Relaxed crystal structures

Y2MoTe3O12 (Pnma), relaxed in r2SCAN+rVV10:
{"group": "Pnma", "cell": {"a": 17.364, "b": 11.098, "c": 5.189}, "sites": [["Y", "8d", 0.0609, 0.0777, 0.2467], ["Mo", "4c", 0.1772, 0.25, 0.7349], ["Te", "4c", 0.4515, 0.25, 0.7807], ["Te", "8d", 0.1709, 0.5863, 0.7279], ["O", "4c", 0.0377, 0.25, 0.4885], ["O", "4c", 0.1197, 0.25, 0.0234], ["O", "4c", 0.2703, 0.25, 0.849], ["O", "4c", 0.3587, 0.25, 0.354], ["O", "8d", 0.0104, 0.6151, 0.0982], ["O", "8d", 0.071, 0.5633, 0.5832], ["O", "8d", 0.1596, 0.5111, 0.0418], ["O", "8d", 0.1716, 0.1181, 0.5354]]}

Sc2(SeO3)(SeO4)(TeO3) (P21/c), relaxed in r2SCAN+rVV10:
{"group": "P2_1/c", "cell": {"a": 6.504, "b": 11.003, "c": 12.314, "beta": 100.79}, "sites": [["Sc", "4e", 0.1957, 0.1532, 0.4105], ["Sc", "4e", 0.2488, 0.6971, 0.5286], ["Te", "4e", 0.3284, 0.5232, 0.1751], ["Se", "4e", 0.1245, 0.6521, 0.7802], ["Se", "4e", 0.2996, 0.1082, 0.0449], ["O", "4e", 0.079, 0.1949, 0.0098], ["O", "4e", 0.0687, 0.5273, 0.8421], ["O", "4e", 0.0971, 0.2187, 0.7705], ["O", "4e", 0.1488, 0.6466, 0.0994], ["O", "4e", 0.2404, 0.5189, 0.4697], ["O", "4e", 0.2711, 0.7427, 0.8686], ["O", "4e", 0.2646, 0.6146, 0.6865], ["O", "4e", 0.318, 0.079, 0.5554], ["O", "4e", 0.4262, 0.1899, 0.9577], ["O", "4e", 0.4323, 0.1115, 0.3339]]}

SrSiTeO6 (P312), relaxed in r2SCAN+rVV10:
{"group": "P312", "cell": {"a": 4.943, "c": 5.402}, "sites": [["Sr", "1a", 0, 0, 0], ["Si", "1d", "1/3", "2/3", 0.5], ["Te", "1f", "2/3", "1/3", 0.5], ["O", "6l", 0.0188, 0.3911, 0.6928]]}

MgGeTeO6 (P-31c), relaxed in r2SCAN+rVV10:
{"group": "P-31c", "cell": {"a": 4.96, "c": 9.028}, "sites": [["Mg", "2b", 0, 0, 0], ["Ge", "2c", "1/3", "2/3", 0.25], ["Te", "2d", "2/3", "1/3", 0.25], ["O", "12i", 0.0047, 0.3585, 0.1346]]}

MgGeTeO6 (P42nm), relaxed in r2SCAN+rVV10:
{"group": "P4_2nm", "cell": {"a": 4.54, "c": 8.914}, "sites": [["Mg", "2a", 0, 0, 0], ["Ge", "2a", 0, 0, 0.3305], ["Te", "2a", 0, 0, 0.6664], ["O", "4c", 0.3132, 0.3132, -0.0035], ["O", "4c", 0.297, 0.297, 0.3246], ["O", "4c", 0.3009, 0.3009, 0.6744]]}

SrTeO4 (Pbcn), relaxed in r2SCAN+rVV10:
{"group": "Pbcn", "cell": {"a": 5.564, "b": 13.111, "c": 5.011}, "sites": [["Sr", "4c", 0, 0.3338, 0.25], ["Te", "4c", 0, 0.0701, 0.25], ["O", "8d", 0.1886, 0.0422, 0.5729], ["O", "8d", 0.2161, 0.1673, 0.1324]]}

SrTeO4 (P21/c), relaxed in r2SCAN+rVV10:
{"group": "P2_1/n", "cell": {"a": 13.048, "b": 4.989, "c": 5.552, "beta": 93.08}, "sites": [["Sr", "4e", 0.3352, 0.2946, -0.0114], ["Te", "4e", 0.0705, 0.2507, -0.0118], ["O", "4e", 0.0526, 0.5751, 0.1798], ["O", "4e", 0.0303, 0.9299, 0.8005], ["O", "4e", 0.1776, 0.1225, 0.1843], ["O", "4e", 0.1576, 0.364, 0.7546]]}

Na2SeO3 (P-3), relaxed in r2SCAN+rVV10:
{"group": "P-3", "cell": {"a": 5.564, "c": 6.068}, "sites": [["Na", "1a", 0, 0, 0], ["Na", "1b", 0, 0, 0.5], ["Na", "2d", "1/3", "2/3", 0.6229], ["Se", "2d", "1/3", "2/3", 0.1408], ["O", "6g", 0.0898, 0.3695, 0.2643]]}

Na2SeO4 (Fddd), relaxed in r2SCAN+rVV10:
{"group": "Fddd", "origin": 2, "cell": {"a": 6.053, "b": 12.488, "c": 9.992}, "sites": [["Se", "8a", 0.125, 0.125, 0.125], ["Na", "16g", 0.125, 0.125, 0.4409], ["O", "32h", -0.0307, 0.052, 0.2248]]}
